Relaxed crystal structures

Ba3Sc2Si3Te12 (Ia-3d), relaxed in r2SCAN+rVV10:
{"group": "Ia-3d", "cell": {"a": 17.668}, "sites": [["Ba", "24c", 0.125, 0, 0.25], ["Sc", "16a", 0, 0, 0], ["Si", "24d", 0.375, 0, 0.25], ["Te", "96h", -0.0388, 0.0561, 0.1504]]}

Hg2TeI2 (P213), relaxed in r2SCAN+rVV10:
{"group": "P2_13", "cell": {"a": 11.622}, "sites": [["Hg", "12b", 0.3905, 0.1427, 0.3577], ["Hg", "4a", 0.4827, 0.4827, 0.4827], ["Te", "4a", 0.0035, 0.0035, 0.0035], ["Te", "4a", 0.2182, 0.2182, 0.2182], ["I", "4a", 0.6161, 0.6161, 0.6161], ["I", "12b", 0.3451, 0.3032, 0.5795]]}

Hg2TeI2 (P212121), relaxed in r2SCAN+rVV10:
{"group": "P2_12_12_1", "cell": {"a": 11.21, "b": 11.543, "c": 12.06}, "sites": [["Hg", "4a", 0.0654, 0.1273, 0.1053], ["Hg", "4a", 0.1183, 0.3289, 0.3777], ["Hg", "4a", 0.2368, 0.5733, 0.5725], ["Hg", "4a", 0.2412, 0.2624, 0.7539], ["Te", "4a", 0.0188, 0.4627, 0.5355], ["Te", "4a", 0.2468, 0.2358, 0.2126], ["I", "4a", 0.0697, 0.5907, 0.1598], ["I", "4a", 0.1173, 0.4384, 0.8653], ["I", "4a", 0.1245, 0.8317, 0.4272], ["I", "4a", 0.1793, 0.1314, 0.5776]]}

Hg3TeO6 (Ia-3d), relaxed in r2SCAN+rVV10:
{"group": "Ia-3d", "cell": {"a": 13.469}, "sites": [["Hg", "48g", 0.125, 0.2831, 0.9669], ["Te", "16a", 0, 0, 0], ["O", "96h", 0.0033, 0.1442, 0.0046]]}

Ba3TeO6 (I41/a), relaxed in r2SCAN+rVV10:
{"group": "I4_1/a", "origin": 2, "cell": {"a": 12.437, "c": 16.841}, "sites": [["Ba", "4a", 0, 0.25, 0.125], ["Ba", "4b", 0, 0.25, 0.625], ["Ba", "8e", 0, 0.25, 0.8681], ["Ba", "16f", 0.7378, 0.9639, 0.1153], ["Ba", "16f", 0.9791, 0.4825, 0.2284], ["Te", "8c", 0, 0, 0], ["Te", "8d", 0, 0, 0.5], ["O", "16f", 0.0907, 0.1278, -0.0096], ["O", "16f", 0.9172, 0.0684, 0.0839], ["O", "16f", 0.9051, 0.0639, 0.9224], ["O", "16f", 0.1078, 0.1106, 0.5025], ["O", "16f", 0.8878, 0.1112, 0.489], ["O", "16f", -0.0101, 0.0119, 0.6143]]}

Ba11CdTe4O24 (I41/a), relaxed in r2SCAN+rVV10:
{"group": "I4_1/a", "origin": 2, "cell": {"a": 12.3, "c": 16.889}, "sites": [["Cd", "4a", 0, 0.25, 0.125], ["Ba", "4b", 0, 0.25, 0.625], ["Ba", "8e", 0, 0.25, 0.8651], ["Ba", "16f", 0.7381, 0.9675, 0.1181], ["Ba", "16f", 0.9807, 0.4763, 0.2284], ["Te", "8c", 0, 0, 0], ["Te", "8d", 0, 0, 0.5], ["O", "16f", 0.1053, 0.1116, -0.0223], ["O", "16f", 0.9321, 0.092, 0.0837], ["O", "16f", 0.9065, 0.0675, 0.9239], ["O", "16f", 0.1099, 0.1112, 0.502], ["O", "16f", 0.8871, 0.1125, 0.4902], ["O", "16f", -0.0092, 0.0111, 0.614]]}

RaBa11Te4O24 (I41/a), relaxed in r2SCAN+rVV10:
{"group": "I4_1/a", "origin": 2, "cell": {"a": 12.476, "c": 16.866}, "sites": [["Ra", "4a", 0, 0.25, 0.125], ["Ba", "4b", 0, 0.25, 0.625], ["Ba", "8e", 0, 0.25, 0.8688], ["Ba", "16f", 0.7368, 0.9644, 0.1157], ["Ba", "16f", 0.9807, 0.4844, 0.2285], ["Te", "8c", 0, 0, 0], ["Te", "8d", 0, 0, 0.5], ["O", "16f", 0.0902, 0.128, -0.009], ["O", "16f", 0.9147, 0.0658, 0.0828], ["O", "16f", 0.9065, 0.0631, 0.9214], ["O", "16f", 0.1076, 0.1103, 0.5022], ["O", "16f", 0.8881, 0.1109, 0.489], ["O", "16f", -0.0098, 0.0123, 0.6143]]}

Ba5SrTe2O12 (I41/a), relaxed in r2SCAN+rVV10:
{"group": "I4_1/a", "origin": 2, "cell": {"a": 12.397, "c": 16.691}, "sites": [["Ba", "4a", 0, 0.25, 0.125], ["Ba", "4b", 0, 0.25, 0.625], ["Sr", "8e", 0, 0.25, 0.8722], ["Ba", "16f", 0.7374, 0.9628, 0.1137], ["Ba", "16f", 0.9794, 0.484, 0.2275], ["Te", "8c", 0, 0, 0], ["Te", "8d", 0, 0, 0.5], ["O", "16f", 0.0904, 0.129, -0.0107], ["O", "16f", 0.9168, 0.0685, 0.0841], ["O", "16f", 0.9064, 0.0667, 0.9214], ["O", "16f", 0.1175, 0.0994, 0.4992], ["O", "16f", 0.8985, 0.1213, 0.4836], ["O", "16f", -0.0105, 0.0202, 0.6147]]}

Ba5SrTe2O12 (I41/a), relaxed in r2SCAN+rVV10:
{"group": "I4_1/a", "origin": 2, "cell": {"a": 12.187, "c": 17.535}, "sites": [["Ba", "4a", 0, 0.25, 0.125], ["Ba", "4b", 0, 0.25, 0.625], ["Ba", "8c", 0, 0, 0], ["Ba", "8e", 0, 0.25, 0.3781], ["Ba", "16f", 0.2453, 0.0013, 0.6252], ["Sr", "8d", 0, 0, 0.5], ["Te", "16f", 0.0018, 0.4958, 0.748], ["O", "16f", 0.0008, 0.4966, 0.6373], ["O", "16f", 0.0009, 0.497, 0.858], ["O", "16f", 0.0792, 0.3682, 0.2518], ["O", "16f", 0.086, 0.3612, 0.7485], ["O", "16f", 0.1332, 0.0883, 0.7487], ["O", "16f", 0.1374, 0.0767, 0.2516]]}

Ba5SrTe2O12 (P-1), relaxed in r2SCAN+rVV10:
{"group": "P-1", "cell": {"a": 6.127, "b": 6.112, "c": 8.695, "alpha": 91.62, "beta": 89.72, "gamma": 89.71}, "sites": [["Te", "1d", 0.5, 0, 0], ["Te", "1g", 0, 0.5, 0.5], ["Sr", "1c", 0, 0.5, 0], ["Ba", "1f", 0.5, 0, 0.5], ["Ba", "2i", 0.9996, 0.013, 0.2436], ["Ba", "2i", 0.4962, 0.4982, 0.2441], ["O", "2i", 0.7391, 0.2068, 0.014], ["O", "2i", 0.2971, 0.2384, 0.9647], ["O", "2i", 0.4493, 1.0344, 0.2168], ["O", "2i", 0.8472, 0.7725, 0.4743], ["O", "2i", 0.2715, 0.6563, 0.5189], ["O", "2i", 0.0444, 0.4729, 0.2773]]}
